Relaxed structures from a DFT study of N on O's site next to a vacancy of In in In2O3 (Ia-3)

They can include metastable forms and reference structures, such as a clean host or a free molecule. Learned potentials proposed many of the starting structures, and made any amorphous part.

A periodic cell (In63NO95, charge +4), relaxed in HSE06:
159
Lattice="-10.1395 0 10.1395 -10.1395 0 -10.1395 0 -10.1395 -10.1395" pbc="T T T"
In -10.469 -10.132 -17.745
O -8.926 -9.018 -16.775
O -11.698 -8.934 -16.328
In -10.141 -7.61 -15.554
In -7.604 -9.809 -15.209
O -13.64 -8.945 -14.074
O -9.037 -8.581 -14.006
O -11.259 -6.666 -13.992
O -6.257 -9.046 -13.651
In -9.796 -10.126 -12.662
In -12.695 -7.574 -12.677
In -7.568 -7.583 -12.735
In -10.495 -5.03 -12.702
O -8.905 -6.126 -11.768
O -11.309 -8.998 -11.49
O -14.136 -8.551 -11.364
O -8.548 -8.916 -11.308
O -3.949 -8.592 -11.348
O -6.186 -6.63 -11.345
O -11.259 -3.506 -11.338
O -11.696 -6.275 -11.238
In -10.042 -7.499 -10.623
In -12.809 -9.753 -10.23
In -7.6 -5.366 -10.181
In -2.53 -9.806 -10.146
In -12.675 -4.715 -10.132
In -15.203 -7.562 -9.798
In -5.029 -7.578 -9.839
In -10.149 -2.522 -9.804
O -16.695 -8.946 -9.035
O -6.658 -8.904 -9.028
O -9.083 -6.679 -8.972
O -13.589 -6.308 -8.983
O -3.511 -6.252 -9.005
O -8.603 -3.905 -9.02
O -11.706 -1.183 -9.009
O -1.121 -8.57 -8.946
O -14.134 -3.488 -8.933
O -13.837 -9.044 -8.576
O -10.567 -9.048 -8.602
O -3.914 -9.023 -8.584
O -16.384 -6.174 -8.576
O -6.257 -6.13 -8.633
O -11.363 -3.934 -8.583
O -8.938 -1.118 -8.574
In -7.528 -7.473 -7.684
In -5.436 -10.13 -7.607
In -17.719 -7.605 -7.591
In -2.541 -7.621 -7.607
In -14.84 -5.062 -7.604
In -9.853 -5.062 -7.622
In -4.738 -5.076 -7.586
In -7.626 -2.553 -7.604
In -12.676 -2.506 -7.6
In -12.771 -7.6 -7.414
O -1.225 -6.159 -6.636
O -11.388 -6.138 -6.628
O -16.354 -4.001 -6.582
O -6.303 -3.985 -6.64
O -14.046 -1.094 -6.619
O -16.289 -8.595 -6.282
O -6.404 -8.609 -6.271
O -4.009 -6.705 -6.279
O -14.151 -6.585 -6.213
O -8.636 -6.404 -6.239
O -18.717 -6.266 -6.174
O -13.627 -3.846 -6.185
O -9.048 -3.569 -6.249
O -11.252 -1.55 -6.237
O -6.662 -1.218 -6.174
O -11.664 -8.846 -6.15
O -3.582 -3.953 -6.122
In -10.248 -7.545 -5.358
In -15.17 -2.551 -5.38
In -5.099 -2.531 -5.397
In -7.628 -4.751 -5.081
In -12.66 -0.322 -5.066
In -2.553 -5.454 -5.045
In -12.712 -5.359 -5.026
In -17.744 -4.741 -5.038
In -7.49 -9.902 -4.922
In -15.205 -7.627 -4.705
In -5.097 -7.605 -4.731
In -10.14 -2.53 -4.718
O -9 -8.635 -4.06
O -13.609 -8.948 -3.989
O -16.748 -6.263 -3.967
O -6.671 -6.281 -3.983
O -1.581 -3.905 -3.957
O -11.704 -3.845 -3.949
O -16.313 -3.497 -3.862
O -6.195 -3.53 -3.878
O -14.081 -1.552 -3.853
O -3.926 -1.574 -3.914
O -8.583 -1.199 -3.892
O -11.274 -6.595 -3.837
O -6.235 -9.01 -3.486
O -14.006 -6.182 -3.479
O -3.903 -6.201 -3.509
O -8.949 -3.953 -3.49
O -19.088 -3.943 -3.529
O -11.338 -1.072 -3.444
In -7.622 -7.592 -2.555
In -7.582 -2.553 -2.553
In -2.534 -2.54 -2.556
In -4.658 -0.017 -2.598
In -12.678 -7.611 -2.524
In -15.535 -5.06 -2.534
In -10.482 -5.085 -2.544
In -5.417 -5.066 -2.544
In -17.743 -2.551 -2.515
In -12.682 -2.541 -2.549
In -14.866 -0.018 -2.542
O -11.319 -9.015 -1.571
O -8.944 -6.19 -1.57
O -3.877 -3.976 -1.558
O -16.368 -1.117 -1.559
O -6.208 -1.137 -1.627
O -14.01 -3.936 -1.542
O -8.561 -8.944 -1.171
O -6.178 -6.632 -1.216
O -11.259 -3.522 -1.237
O -19.145 -1.565 -1.184
O -11.702 -6.257 -1.095
O -16.754 -3.86 -1.112
O -6.655 -3.868 -1.107
O -3.502 -1.209 -1.116
O -8.96 -1.503 -1.027
O -13.588 -1.233 -1.042
In -5.063 -2.551 -0.358
In -10.141 -7.604 -0.337
In -15.209 -2.548 -0.307
In -7.423 -0.237 -0.171
In -7.575 -5.444 -0.012
In -12.696 -4.74 -0.001
In -17.73 -0.338 -0.007
In -10.021 -2.788 0.195
O -11.171 -0.894 0.99
O -8.507 -3.835 1.144
O -9.006 -6.601 1.195
O -14.028 -3.479 1.237
O -16.331 -1.577 1.201
O -6.342 -1.534 1.178
O -11.287 -3.868 1.531
N -10.307 -0.098 1.5
O -9.235 -0.553 1.876
In -15.551 -0.031 2.536
In -9.796 -5.081 2.572
In -7.482 -2.659 2.594
In -12.679 -2.671 2.706
O -14.024 -1.14 3.458
O -8.984 -3.495 3.845
O -11.346 -1.699 3.905
O -6.651 -1.212 3.938
In -12.595 -0.34 4.993
In -10.155 -2.543 5.387
O -8.562 -1.224 6.211
O -11.317 -1.122 6.63
In -9.811 -0.025 7.606

A periodic cell (In63NO95, charge +2), relaxed in HSE06:
159
Lattice="-10.1395 0 10.1395 -10.1395 0 -10.1395 0 -10.1395 -10.1395" pbc="T T T"
In -10.468 -10.137 -17.75
O -8.925 -9.032 -16.803
O -11.698 -8.929 -16.309
In -10.127 -7.602 -15.561
In -7.604 -9.789 -15.197
O -13.706 -8.99 -14.171
O -9.04 -8.543 -14.048
O -11.262 -6.624 -13.889
O -6.248 -9.018 -13.668
In -12.682 -7.779 -12.806
In -10.33 -5.066 -12.752
In -9.795 -10.058 -12.599
In -7.655 -7.594 -12.635
O -11.452 -9.039 -11.719
O -8.873 -6.055 -11.726
O -8.421 -9.045 -11.372
O -14.135 -8.57 -11.392
O -3.959 -8.602 -11.347
O -6.154 -6.613 -11.335
O -11.252 -3.783 -11.288
In -12.703 -9.817 -10.242
In -7.595 -5.374 -10.223
In -2.535 -9.804 -10.147
In -12.741 -4.614 -10.038
In -15.21 -7.603 -9.845
In -5.088 -7.621 -9.815
In -10.139 -2.576 -9.794
N -10.413 -7.256 -9.46
O -13.535 -6.286 -9.125
O -16.728 -8.955 -9.042
O -6.634 -8.939 -8.992
O -10.906 -8.304 -8.994
O -9.283 -6.976 -9.033
O -3.558 -6.26 -9.009
O -8.634 -4.011 -8.966
O -11.694 -1.208 -9.041
O -1.125 -8.572 -8.933
O -14.136 -3.474 -8.909
O -13.913 -8.994 -8.624
O -3.876 -9.026 -8.58
O -16.351 -6.193 -8.599
O -6.399 -6.184 -8.592
O -8.942 -1.169 -8.583
O -11.366 -3.904 -8.518
In -15.54 -10.132 -7.616
In -17.727 -7.607 -7.614
In -2.552 -7.608 -7.589
In -4.756 -5.07 -7.611
In -14.894 -5.039 -7.593
In -12.689 -2.478 -7.571
In -7.586 -2.532 -7.598
In -7.529 -7.653 -7.531
In -12.786 -7.575 -7.522
In -9.871 -4.913 -7.443
O -11.362 -6.188 -6.653
O -8.925 -9.021 -6.605
O -1.201 -6.174 -6.583
O -6.276 -3.963 -6.641
O -16.409 -3.945 -6.636
O -14.014 -1.102 -6.621
O -11.691 -8.951 -6.306
O -16.299 -8.568 -6.292
O -14.143 -6.591 -6.267
O -3.976 -6.614 -6.253
O -8.604 -6.24 -6.289
O -11.234 -1.553 -6.256
O -6.158 -8.6 -6.237
O -18.709 -6.26 -6.2
O -13.645 -3.865 -6.184
O -3.512 -3.86 -6.179
O -9.004 -3.44 -6.208
O -6.623 -1.19 -6.186
In -10.147 -7.602 -5.416
In -15.213 -2.525 -5.403
In -5.075 -2.528 -5.413
In -17.723 -4.731 -5.089
In -7.598 -4.716 -5.056
In -12.65 -0.36 -5.068
In -7.591 -9.811 -5.039
In -12.695 -5.382 -5.036
In -2.555 -5.394 -5.05
In -15.241 -7.604 -4.707
In -5.089 -7.595 -4.721
In -10.123 -2.475 -4.661
O -13.613 -8.936 -3.99
O -6.653 -6.272 -3.977
O -11.692 -3.859 -3.951
O -9.046 -8.565 -3.878
O -11.261 -6.624 -3.896
O -16.785 -6.259 -3.947
O -1.533 -3.889 -3.94
O -16.311 -3.5 -3.876
O -6.169 -3.518 -3.873
O -14.089 -1.575 -3.871
O -3.941 -1.575 -3.887
O -8.564 -1.17 -3.926
O -19.042 -3.903 -3.567
O -6.287 -9.017 -3.493
O -14.014 -6.192 -3.513
O -3.851 -6.224 -3.461
O -8.938 -3.962 -3.497
O -11.329 -1.086 -3.472
In -2.538 -2.574 -2.554
In -17.73 -2.519 -2.551
In -14.913 -0.034 -2.564
In -4.725 -0.006 -2.557
In -12.676 -7.607 -2.535
In -7.632 -7.61 -2.53
In -15.549 -5.068 -2.546
In -10.485 -5.063 -2.524
In -5.422 -5.083 -2.532
In -12.672 -2.536 -2.531
In -7.605 -2.525 -2.531
O -11.339 -9.019 -1.564
O -8.961 -6.196 -1.562
O -14.017 -3.963 -1.566
O -16.436 -1.104 -1.562
O -6.224 -1.147 -1.587
O -3.854 -3.992 -1.548
O -6.207 -6.637 -1.212
O -11.272 -3.502 -1.18
O -19.212 -1.623 -1.2
O -9.025 -1.598 -1.182
O -8.588 -8.969 -1.104
O -11.719 -6.265 -1.11
O -6.623 -3.886 -1.118
O -16.77 -3.83 -1.117
O -13.685 -1.217 -1.122
O -3.462 -1.239 -1.127
In -5.086 -2.523 -0.362
In -10.149 -7.605 -0.332
In -15.216 -2.542 -0.344
In -7.612 -5.411 -0.008
In -12.691 -4.73 0
In -17.754 -0.354 0.004
In -7.591 -0.334 -0.028
In -10.128 -2.532 0.336
O -8.575 -3.888 1.114
O -11.666 -1.039 1.138
O -9.012 -6.639 1.198
O -14.099 -3.497 1.201
O -16.327 -1.572 1.195
O -6.184 -1.556 1.182
O -11.342 -3.909 1.571
O -8.922 -1.131 1.573
In -9.801 -5.06 2.538
In -12.691 -2.515 2.523
In -7.592 -2.542 2.521
In -5.405 -0.017 2.527
In -10.393 -0.094 2.622
O -14.006 -1.091 3.483
O -9.026 -3.493 3.857
O -11.268 -1.576 3.894
O -6.635 -1.196 3.956
In -12.678 -0.345 5.066
In -10.123 -2.526 5.403
O -8.582 -1.175 6.198
O -11.337 -1.141 6.645
In -9.813 -0.004 7.616

A periodic cell (In63NO95, net moment 2 μB), relaxed in HSE06:
159
Lattice="-10.1395 0 10.1395 -10.1395 0 -10.1395 0 -10.1395 -10.1395" pbc="T T T"
O -8.93 -9.04 -16.81
O -11.709 -8.946 -16.341
In -10.141 -7.606 -15.572
In -7.604 -9.795 -15.195
O -13.641 -8.945 -14.088
O -9.028 -8.562 -14.054
O -11.252 -6.645 -14.055
O -6.242 -9.02 -13.67
In -9.796 -10.071 -12.599
In -12.614 -7.62 -12.636
In -7.665 -7.589 -12.636
In -10.481 -5.138 -12.598
O -11.46 -9.161 -11.727
O -8.819 -6.05 -11.717
O -8.381 -9.075 -11.395
O -11.896 -6.133 -11.396
O -14.152 -8.591 -11.34
O -3.954 -8.581 -11.343
O -6.124 -6.614 -11.342
O -11.258 -3.458 -11.316
In -12.696 -9.827 -10.236
In -7.574 -5.373 -10.24
In -12.697 -4.721 -10.166
In -2.535 -9.796 -10.145
In -15.187 -7.585 -9.814
In -5.095 -7.626 -9.815
In -10.156 -2.542 -9.797
O -16.708 -8.958 -9.032
O -6.646 -8.945 -8.981
O -13.641 -6.262 -8.985
O -3.577 -6.252 -9.031
O -8.632 -4.043 -8.98
O -11.705 -1.182 -9.014
O -1.128 -8.568 -8.947
O -9.728 -7.235 -8.855
O -14.103 -3.503 -8.948
N -10.645 -8.056 -8.833
O -13.866 -9.017 -8.595
O -3.888 -9.022 -8.584
O -16.396 -6.189 -8.585
O -6.424 -6.198 -8.595
O -11.367 -3.934 -8.553
O -8.941 -1.176 -8.577
In -15.525 -10.133 -7.611
In -17.731 -7.608 -7.61
In -2.552 -7.603 -7.609
In -14.879 -5.053 -7.602
In -4.752 -5.075 -7.611
In -12.695 -2.514 -7.601
In -7.593 -2.547 -7.604
In -10.483 -0.007 -7.604
In -7.533 -7.666 -7.519
In -12.725 -7.551 -7.537
In -9.893 -4.961 -7.492
O -1.212 -6.173 -6.671
O -6.277 -3.972 -6.653
O -8.908 -9.038 -6.581
O -11.362 -6.161 -6.579
O -16.41 -3.962 -6.623
O -14.01 -1.11 -6.621
O -11.679 -8.95 -6.262
O -16.302 -8.579 -6.289
O -3.979 -6.63 -6.289
O -8.604 -6.256 -6.303
O -11.249 -1.571 -6.261
O -6.143 -8.603 -6.226
O -14.122 -6.616 -6.233
O -18.712 -6.266 -6.201
O -13.651 -3.869 -6.177
O -3.516 -3.87 -6.191
O -9.016 -3.474 -6.233
O -6.623 -1.199 -6.191
In -10.141 -7.606 -5.396
In -15.21 -2.536 -5.399
In -5.069 -2.534 -5.411
In -2.535 -5.414 -5.055
In -17.766 -4.738 -5.05
In -7.607 -4.727 -5.069
In -7.575 -9.822 -5.02
In -12.704 -5.39 -5.023
In -12.655 -0.333 -5.049
In -15.232 -7.609 -4.706
In -5.044 -7.601 -4.702
In -10.129 -2.493 -4.687
O -13.611 -8.934 -3.975
O -16.777 -6.264 -3.95
O -6.676 -6.278 -3.985
O -9.029 -8.57 -3.866
O -11.249 -6.638 -3.864
O -11.699 -3.874 -3.942
O -1.576 -3.881 -3.939
O -16.329 -3.504 -3.871
O -6.192 -3.513 -3.894
O -14.091 -1.566 -3.871
O -3.949 -1.558 -3.891
O -8.564 -1.188 -3.937
O -6.271 -9.017 -3.49
O -14.008 -6.192 -3.493
O -3.901 -6.188 -3.53
O -19.103 -3.952 -3.499
O -8.949 -3.969 -3.51
O -11.317 -1.118 -3.5
In -12.672 -7.608 -2.526
In -7.609 -7.601 -2.525
In -15.546 -5.068 -2.549
In -10.485 -5.064 -2.52
In -5.412 -5.067 -2.548
In -17.755 -2.539 -2.539
In -12.664 -2.529 -2.537
In -7.61 -2.532 -2.534
In -2.531 -2.539 -2.535
In -14.87 0 -2.546
In -4.731 -0.002 -2.547
O -11.325 -9.019 -1.562
O -8.956 -6.191 -1.561
O -14.009 -3.963 -1.576
O -3.913 -3.912 -1.584
O -6.23 -1.158 -1.583
O -16.41 -1.105 -1.576
O -6.188 -6.628 -1.206
O -11.266 -3.501 -1.179
O -19.153 -1.571 -1.178
O -9.024 -1.613 -1.176
O -8.568 -8.949 -1.098
O -11.714 -6.262 -1.097
O -6.653 -3.888 -1.125
O -16.749 -3.825 -1.112
O -13.666 -1.238 -1.112
O -3.489 -1.182 -1.123
In -15.207 -2.532 -0.353
In -5.071 -2.535 -0.361
In -10.141 -7.605 -0.335
In -7.607 -5.413 -0.005
In -12.692 -4.722 -0.003
In -7.589 -0.351 -0.024
In -17.727 -0.349 -0.004
In -10.128 -2.527 0.346
O -8.577 -3.888 1.126
O -9.016 -6.643 1.193
O -14.097 -3.493 1.198
O -16.323 -1.577 1.197
O -6.181 -1.565 1.191
O -11.659 -1.044 1.155
O -11.341 -3.901 1.563
O -8.918 -1.134 1.589
In -9.799 -5.065 2.535
In -7.591 -2.555 2.54
In -12.682 -2.52 2.536
In -5.4 -0.024 2.537
In -10.4 -0.079 2.628
O -14.003 -1.099 3.49
O -9.031 -3.503 3.88
O -11.258 -1.586 3.899
O -6.63 -1.204 3.964
In -12.67 -0.342 5.075
In -10.152 -2.574 5.447
O -8.581 -1.195 6.198
O -11.331 -1.104 6.632
In -9.796 -0.006 7.619

A periodic cell (In63NO95, charge +4), relaxed in DD-r2SCAN (23.2% exact exchange):
159
Lattice="-10.079 0 10.079 -10.079 0 -10.079 0 -10.079 -10.079" pbc="T T T"
In -10.411 -10.07 -17.642
O -8.875 -8.966 -16.677
O -11.634 -8.876 -16.23
In -10.085 -7.563 -15.463
In -7.563 -9.75 -15.12
O -13.563 -8.889 -13.994
O -8.991 -8.527 -13.921
O -11.194 -6.627 -13.908
O -6.226 -8.993 -13.571
In -7.53 -7.537 -12.661
In -9.744 -10.064 -12.587
In -12.622 -7.532 -12.602
In -10.437 -5.002 -12.628
O -8.857 -6.088 -11.697
O -11.248 -8.95 -11.422
O -14.055 -8.504 -11.296
O -3.934 -8.541 -11.288
O -6.153 -6.591 -11.282
O -11.194 -3.485 -11.275
O -8.503 -8.857 -11.235
O -11.633 -6.241 -11.17
In -9.991 -7.456 -10.554
In -12.735 -9.701 -10.165
In -2.52 -9.747 -10.09
In -7.561 -5.334 -10.121
In -12.606 -4.686 -10.076
In -5.004 -7.531 -9.784
In -15.115 -7.517 -9.743
In -10.095 -2.505 -9.749
O -16.601 -8.888 -8.987
O -6.624 -8.845 -8.975
O -3.492 -6.216 -8.958
O -8.556 -3.877 -8.972
O -11.642 -1.177 -8.961
O -1.116 -8.516 -8.894
O -9.037 -6.637 -8.912
O -13.508 -6.272 -8.935
O -14.058 -3.465 -8.881
O -10.49 -9 -8.559
O -6.225 -6.088 -8.585
O -13.761 -8.992 -8.523
O -3.893 -8.971 -8.537
O -16.29 -6.133 -8.527
O -11.303 -3.912 -8.534
O -8.887 -1.106 -8.526
In -5.407 -10.068 -7.564
In -2.53 -7.574 -7.565
In -7.487 -7.426 -7.636
In -14.755 -5.031 -7.56
In -9.798 -5.027 -7.578
In -12.605 -2.489 -7.558
In -7.584 -2.534 -7.561
In -17.618 -7.558 -7.549
In -4.713 -5.043 -7.546
In -12.692 -7.554 -7.377
O -11.323 -6.099 -6.591
O -1.224 -6.118 -6.6
O -6.271 -3.963 -6.605
O -13.965 -1.083 -6.583
O -16.264 -3.977 -6.546
O -6.367 -8.555 -6.234
O -16.194 -8.541 -6.249
O -3.994 -6.664 -6.248
O -14.069 -6.547 -6.182
O -8.584 -6.361 -6.197
O -9 -3.542 -6.217
O -11.188 -1.539 -6.205
O -11.587 -8.798 -6.125
O -18.61 -6.23 -6.138
O -3.561 -3.925 -6.089
O -13.549 -3.82 -6.149
O -6.625 -1.21 -6.137
In -15.086 -2.535 -5.352
In -5.071 -2.516 -5.371
In -10.185 -7.5 -5.33
In -7.587 -4.721 -5.053
In -2.543 -5.42 -5.018
In -12.639 -5.328 -5
In -17.642 -4.711 -5.012
In -12.589 -0.319 -5.039
In -7.449 -9.845 -4.894
In -15.118 -7.581 -4.681
In -5.07 -7.561 -4.705
In -10.083 -2.512 -4.694
O -13.528 -8.892 -3.976
O -8.95 -8.583 -4.032
O -6.635 -6.244 -3.964
O -16.653 -6.227 -3.949
O -1.575 -3.878 -3.942
O -11.637 -3.821 -3.933
O -6.16 -3.506 -3.858
O -3.907 -1.564 -3.895
O -8.537 -1.19 -3.874
O -11.207 -6.559 -3.817
O -16.219 -3.474 -3.839
O -14.006 -1.542 -3.832
O -6.203 -8.957 -3.463
O -3.882 -6.162 -3.489
O -13.925 -6.143 -3.46
O -18.977 -3.923 -3.509
O -8.897 -3.929 -3.472
O -11.279 -1.063 -3.426
In -4.635 -0.016 -2.588
In -12.606 -7.566 -2.513
In -7.579 -7.546 -2.542
In -10.423 -5.054 -2.533
In -15.448 -5.031 -2.522
In -5.389 -5.034 -2.533
In -17.643 -2.537 -2.501
In -12.613 -2.527 -2.54
In -7.541 -2.534 -2.541
In -2.523 -2.524 -2.546
In -14.781 -0.018 -2.526
O -11.258 -8.964 -1.566
O -8.892 -6.148 -1.564
O -3.857 -3.953 -1.552
O -16.278 -1.108 -1.552
O -6.177 -1.126 -1.623
O -13.93 -3.917 -1.538
O -8.515 -8.888 -1.163
O -6.141 -6.592 -1.212
O -11.195 -3.498 -1.236
O -19.039 -1.554 -1.182
O -11.636 -6.221 -1.09
O -16.659 -3.836 -1.104
O -6.621 -3.841 -1.101
O -3.484 -1.203 -1.111
O -8.914 -1.49 -1.028
O -13.51 -1.231 -1.034
In -5.039 -2.532 -0.358
In -10.083 -7.559 -0.337
In -15.124 -2.534 -0.307
In -7.384 -0.232 -0.171
In -7.533 -5.409 -0.014
In -12.623 -4.711 -0.006
In -17.63 -0.334 -0.008
In -9.964 -2.77 0.191
O -11.114 -0.896 0.987
O -8.458 -3.812 1.133
O -8.959 -6.562 1.187
O -13.95 -3.456 1.226
O -16.235 -1.566 1.193
O -6.307 -1.522 1.167
O -11.225 -3.848 1.516
N -10.243 -0.108 1.483
O -9.17 -0.57 1.843
In -15.461 -0.028 2.518
In -9.743 -5.05 2.552
In -7.445 -2.638 2.573
In -12.603 -2.649 2.68
O -13.939 -1.13 3.432
O -8.937 -3.473 3.818
O -11.27 -1.683 3.868
O -6.616 -1.205 3.912
In -12.521 -0.337 4.955
In -10.097 -2.527 5.351
O -8.515 -1.22 6.168
O -11.256 -1.112 6.585
In -9.757 -0.023 7.556

A periodic cell (In63NO95, charge +2), relaxed in DD-r2SCAN (23.2% exact exchange):
159
Lattice="-10.079 0 10.079 -10.079 0 -10.079 0 -10.079 -10.079" pbc="T T T"
O -8.87 -8.982 -16.702
O -11.63 -8.876 -16.209
In -10.068 -7.557 -15.468
In -7.558 -9.73 -15.105
O -13.623 -8.935 -14.086
O -8.988 -8.492 -13.96
O -11.193 -6.587 -13.812
O -6.213 -8.966 -13.582
In -12.605 -7.727 -12.726
In -10.271 -5.039 -12.678
In -7.609 -7.549 -12.558
In -9.737 -9.996 -12.521
O -11.378 -8.976 -11.643
O -8.826 -6.022 -11.649
O -8.373 -8.984 -11.292
O -3.938 -8.551 -11.28
O -14.051 -8.518 -11.325
O -6.116 -6.574 -11.268
O -11.182 -3.757 -11.225
In -12.623 -9.756 -10.176
In -7.552 -5.347 -10.157
In -2.52 -9.747 -10.086
In -12.662 -4.593 -9.982
In -15.12 -7.56 -9.786
In -5.057 -7.578 -9.756
In -10.079 -2.563 -9.737
N -10.355 -7.211 -9.402
O -13.452 -6.257 -9.074
O -16.631 -8.9 -8.99
O -9.232 -6.928 -8.968
O -3.536 -6.226 -8.958
O -11.625 -1.206 -8.99
O -6.595 -8.885 -8.938
O -1.116 -8.522 -8.877
O -10.845 -8.256 -8.934
O -8.582 -3.985 -8.913
O -14.052 -3.458 -8.856
O -13.831 -8.948 -8.57
O -3.851 -8.977 -8.527
O -16.256 -6.155 -8.547
O -6.361 -6.145 -8.538
O -11.3 -3.889 -8.469
O -8.889 -1.161 -8.532
In -15.447 -10.072 -7.57
In -17.622 -7.562 -7.568
In -4.73 -5.041 -7.566
In -7.542 -2.519 -7.552
In -10.405 0.001 -7.565
In -7.485 -7.607 -7.486
In -2.536 -7.563 -7.544
In -12.708 -7.536 -7.477
In -14.804 -5.012 -7.548
In -12.613 -2.466 -7.527
In -9.812 -4.889 -7.401
O -8.871 -8.968 -6.567
O -11.296 -6.154 -6.616
O -16.311 -3.926 -6.597
O -6.24 -3.943 -6.6
O -13.928 -1.095 -6.581
O -1.197 -6.135 -6.548
O -11.621 -8.9 -6.264
O -16.198 -8.517 -6.255
O -6.119 -8.55 -6.201
O -14.06 -6.554 -6.23
O -3.956 -6.577 -6.217
O -18.598 -6.225 -6.16
O -8.552 -6.204 -6.248
O -8.953 -3.42 -6.172
O -11.165 -1.547 -6.22
O -13.561 -3.842 -6.145
O -3.491 -3.836 -6.14
O -6.585 -1.185 -6.146
In -10.087 -7.558 -5.382
In -15.121 -2.511 -5.37
In -5.045 -2.512 -5.38
In -17.617 -4.705 -5.058
In -7.545 -9.754 -5.01
In -12.618 -5.35 -5.006
In -2.54 -5.362 -5.022
In -7.554 -4.688 -5.026
In -12.574 -0.358 -5.037
In -15.15 -7.558 -4.678
In -5.058 -7.551 -4.692
In -10.062 -2.459 -4.633
O -13.532 -8.88 -3.969
O -6.614 -6.238 -3.956
O -8.994 -8.516 -3.853
O -11.191 -6.585 -3.871
O -16.687 -6.224 -3.924
O -1.523 -3.865 -3.92
O -11.622 -3.833 -3.931
O -16.21 -3.48 -3.85
O -3.92 -1.567 -3.86
O -8.512 -1.164 -3.903
O -6.13 -3.496 -3.847
O -14.006 -1.568 -3.845
O -6.251 -8.967 -3.47
O -13.929 -6.152 -3.49
O -18.926 -3.885 -3.544
O -8.882 -3.941 -3.474
O -3.825 -6.185 -3.439
O -11.262 -1.074 -3.448
In -12.602 -7.561 -2.519
In -7.585 -7.566 -2.514
In -5.389 -5.053 -2.517
In -15.457 -5.038 -2.529
In -10.422 -5.033 -2.508
In -2.521 -2.56 -2.537
In -17.624 -2.505 -2.535
In -12.595 -2.52 -2.514
In -7.559 -2.51 -2.515
In -14.822 -0.034 -2.546
In -4.697 -0.007 -2.541
O -11.273 -8.969 -1.556
O -8.905 -6.157 -1.553
O -13.932 -3.941 -1.556
O -16.338 -1.096 -1.552
O -6.189 -1.137 -1.574
O -3.829 -3.973 -1.539
O -6.167 -6.599 -1.206
O -11.202 -3.482 -1.174
O -19.1 -1.614 -1.195
O -8.974 -1.588 -1.177
O -8.537 -8.914 -1.095
O -11.649 -6.23 -1.1
O -6.584 -3.862 -1.108
O -16.673 -3.808 -1.105
O -13.599 -1.21 -1.11
O -3.441 -1.235 -1.117
In -5.054 -2.509 -0.358
In -10.088 -7.561 -0.33
In -15.125 -2.527 -0.34
In -7.567 -5.379 -0.007
In -12.615 -4.703 0.002
In -17.649 -0.352 0.005
In -7.545 -0.333 -0.024
In -10.068 -2.516 0.335
O -8.523 -3.863 1.104
O -11.595 -1.037 1.131
O -8.961 -6.6 1.193
O -14.018 -3.477 1.196
O -16.228 -1.564 1.191
O -6.141 -1.55 1.179
O -11.276 -3.89 1.562
O -8.865 -1.122 1.565
In -9.744 -5.032 2.522
In -12.615 -2.501 2.509
In -7.545 -2.53 2.506
In -5.372 -0.017 2.514
In -10.33 -0.094 2.606
O -13.921 -1.083 3.464
O -8.974 -3.473 3.832
O -11.198 -1.571 3.87
O -6.596 -1.193 3.936
In -12.601 -0.344 5.037
In -10.062 -2.513 5.37
O -8.531 -1.172 6.158
O -11.271 -1.132 6.606
In -9.755 -0.005 7.57
